Relaxed point defects in InHf3N2 (P63/mmc)

Each is one defect in a periodic cell, named by the atoms that it adds and removes. Nearby atoms may have rearranged, and its site needn't be the most stable one. Unless it was free, the lattice is the bulk crystal's, which may come from another functional.

Si in place of one N atom (Hf54In18N35Si), relaxed in r2SCAN:
108
Lattice="-9.6019 0 0 4.801 -8.3155 0 0 0 20.2573" pbc="T T T"
Hf -4.798 -8.314 0.006
Hf -1.599 -8.314 0.015
Hf 1.604 -8.314 0.015
Hf -6.399 -5.542 0.006
Hf -3.198 -5.542 0.006
Hf 0.002 -5.54 0.011
Hf -4.798 -2.771 0.015
Hf -1.596 -2.772 0.011
Hf 1.601 -2.772 0.011
N -3.2 -7.389 1.289
N 0.002 -7.388 1.291
N 3.205 -7.389 1.289
N -4.799 -4.621 1.289
N -1.599 -4.619 1.29
N 1.604 -4.619 1.29
N -6.401 -1.848 1.291
N -3.196 -1.848 1.291
N 0.002 -1.845 1.29
Hf -4.799 -6.466 2.607
Hf -1.6 -6.468 2.607
Hf 1.605 -6.468 2.607
Hf -6.396 -3.696 2.607
Hf -3.201 -3.696 2.607
Hf 0.003 -3.694 2.606
Hf -7.999 -0.92 2.607
Hf -4.799 -0.923 2.608
Hf -1.598 -0.92 2.607
In 0.002 -5.542 5.043
In -8 -2.771 5.043
In -1.598 -2.771 5.043
In -4.799 -8.312 5.056
In -6.397 -5.544 5.056
In -3.2 -5.543 5.056
In -4.799 -2.77 5.055
In -6.398 0.001 5.055
In -3.199 0.001 5.056
Hf -4.799 -6.466 7.533
Hf -1.596 -6.459 7.496
Hf 1.6 -6.459 7.496
Hf -6.406 -3.696 7.496
Hf -3.191 -3.696 7.496
Hf 0.002 -3.695 7.478
Hf -8.005 -0.928 7.496
Hf -4.799 -0.923 7.51
Hf -1.593 -0.928 7.496
N -3.166 -7.409 8.792
N 0.002 -7.392 8.816
N 3.17 -7.409 8.792
N -4.799 -4.581 8.792
N -1.575 -4.605 8.801
N 1.579 -4.605 8.8
N 0.002 -1.874 8.8
N -6.398 -1.846 8.816
N -3.2 -1.846 8.816
Hf -3.153 -5.516 10.058
Hf 0.002 -5.547 10.112
Hf 3.158 -5.516 10.058
Hf -7.995 -2.768 10.112
Hf -4.799 -2.769 10.108
Hf -1.602 -2.768 10.112
Hf 0.002 -0.051 10.058
Hf -6.398 0 10.108
Hf -3.2 0 10.109
N -1.553 -6.459 11.398
N 1.558 -6.459 11.398
N -6.428 -3.659 11.398
N -3.17 -3.659 11.398
N 0.002 -3.695 11.407
N -7.983 -0.965 11.398
N -1.614 -0.965 11.398
N -4.799 -0.923 11.38
Si -4.799 -6.466 11.659
Hf -1.592 -4.615 12.726
Hf 1.597 -4.615 12.726
Hf 0.002 -1.853 12.726
Hf -2.981 -7.516 12.798
Hf 2.986 -7.516 12.799
Hf 0.002 -7.419 12.753
Hf -4.799 -4.367 12.798
Hf -6.374 -1.832 12.753
Hf -3.224 -1.832 12.753
In -3.19 -5.538 15.202
In 0.002 -5.541 15.2
In 3.195 -5.538 15.203
In -8 -2.771 15.2
In -1.597 -2.771 15.2
In 0.002 -0.008 15.203
In -4.798 -2.73 15.274
In -6.364 -0.019 15.274
In -3.233 -0.019 15.274
Hf -3.204 -7.387 17.665
Hf 0.002 -7.379 17.687
Hf 3.209 -7.387 17.665
Hf -4.798 -4.625 17.665
Hf -1.597 -4.618 17.666
Hf 1.602 -4.618 17.666
Hf -6.409 -1.852 17.687
Hf -3.188 -1.852 17.687
Hf 0.002 -1.847 17.666
N -4.799 -6.466 18.988
N -1.601 -6.466 18.988
N 1.606 -6.466 18.988
N -6.397 -3.697 18.988
N -3.199 -3.697 18.988
N 0.002 -3.694 18.988
N -8.001 -0.92 18.988
N -4.798 -0.922 18.987
N -1.596 -0.92 18.988

C in place of one N atom (CHf54In18N35), relaxed in r2SCAN:
108
Lattice="-9.6019 0 0 4.801 -8.3155 0 0 0 20.2573" pbc="T T T"
Hf -4.798 -8.314 0
Hf -1.598 -8.314 0.002
Hf 1.603 -8.314 0.002
Hf -6.399 -5.542 0.001
Hf -3.198 -5.542 0.001
Hf 0.003 -5.542 0.001
Hf -7.999 -2.77 0.001
Hf -4.798 -2.771 0.002
Hf -1.598 -2.77 0.001
N -3.198 -7.39 1.283
N 0.002 -7.39 1.283
N 3.203 -7.39 1.282
N -4.799 -4.618 1.282
N -1.598 -4.618 1.282
N 1.603 -4.618 1.282
N -6.398 -1.846 1.283
N -3.198 -1.846 1.283
N 0.002 -1.846 1.282
Hf -4.798 -6.466 2.608
Hf -1.599 -6.466 2.608
Hf 1.604 -6.466 2.608
Hf -6.398 -3.695 2.608
Hf -3.199 -3.695 2.608
Hf 0.003 -3.694 2.607
Hf -8 -0.921 2.608
Hf -4.798 -0.922 2.61
Hf -1.597 -0.921 2.608
In -4.799 -8.314 5.067
In -1.6 -8.313 5.068
In 1.605 -8.313 5.068
In -6.399 -5.542 5.067
In -3.198 -5.542 5.067
In 0.002 -5.543 5.062
In -7.999 -2.771 5.062
In -4.799 -2.773 5.068
In -1.598 -2.77 5.062
Hf -4.799 -6.467 7.532
Hf -1.6 -6.463 7.525
Hf 1.604 -6.463 7.525
Hf -6.402 -3.698 7.525
Hf -3.196 -3.698 7.525
Hf 0.002 -3.695 7.511
Hf -8.004 -0.924 7.525
Hf -4.799 -0.923 7.518
Hf -1.594 -0.924 7.525
N -3.187 -7.397 8.832
N 0.002 -7.391 8.846
N 3.191 -7.397 8.832
N -4.799 -4.606 8.832
N -1.589 -4.614 8.839
N 1.594 -4.614 8.839
N 0.002 -1.857 8.839
N -6.399 -1.847 8.846
N -3.198 -1.847 8.845
Hf -4.799 -8.3 10.14
Hf -6.387 -5.55 10.14
Hf -3.211 -5.55 10.139
Hf 0.002 -5.541 10.126
Hf -4.799 -2.769 10.127
Hf -1.597 -2.772 10.126
Hf 1.601 -2.772 10.126
Hf -6.397 0 10.127
Hf -3.2 0 10.129
N -1.587 -6.467 11.416
N 1.591 -6.467 11.416
N -6.404 -3.685 11.416
N -3.193 -3.685 11.415
N 0.002 -3.695 11.406
N -7.994 -0.932 11.416
N -4.799 -0.923 11.407
N -1.604 -0.933 11.416
C -4.799 -6.467 11.473
Hf -3.18 -7.401 12.717
Hf 0.002 -7.392 12.739
Hf 3.184 -7.402 12.718
Hf -4.799 -4.597 12.717
Hf -1.587 -4.612 12.737
Hf 1.591 -4.612 12.737
Hf 0.002 -1.86 12.737
Hf -6.398 -1.846 12.739
Hf -3.2 -1.846 12.739
In -4.799 -8.314 15.187
In -6.399 -5.542 15.187
In -3.198 -5.542 15.187
In 0.002 -5.543 15.195
In -7.998 -2.77 15.195
In -4.799 -2.766 15.2
In -1.599 -2.77 15.195
In -6.395 -0.001 15.2
In -3.203 -0.001 15.2
Hf -3.199 -7.389 17.652
Hf 0.003 -7.39 17.655
Hf 3.204 -7.389 17.652
Hf -4.798 -4.619 17.652
Hf -1.599 -4.619 17.651
Hf 1.604 -4.619 17.65
Hf -6.399 -1.846 17.655
Hf -3.198 -1.846 17.655
Hf 0.002 -1.845 17.65
N -4.799 -6.466 18.977
N -1.597 -6.466 18.977
N 1.603 -6.466 18.977
N -6.399 -3.694 18.977
N -3.197 -3.694 18.977
N 0.002 -3.694 18.977
N -7.999 -0.923 18.977
N -4.799 -0.922 18.979
N -1.598 -0.923 18.977
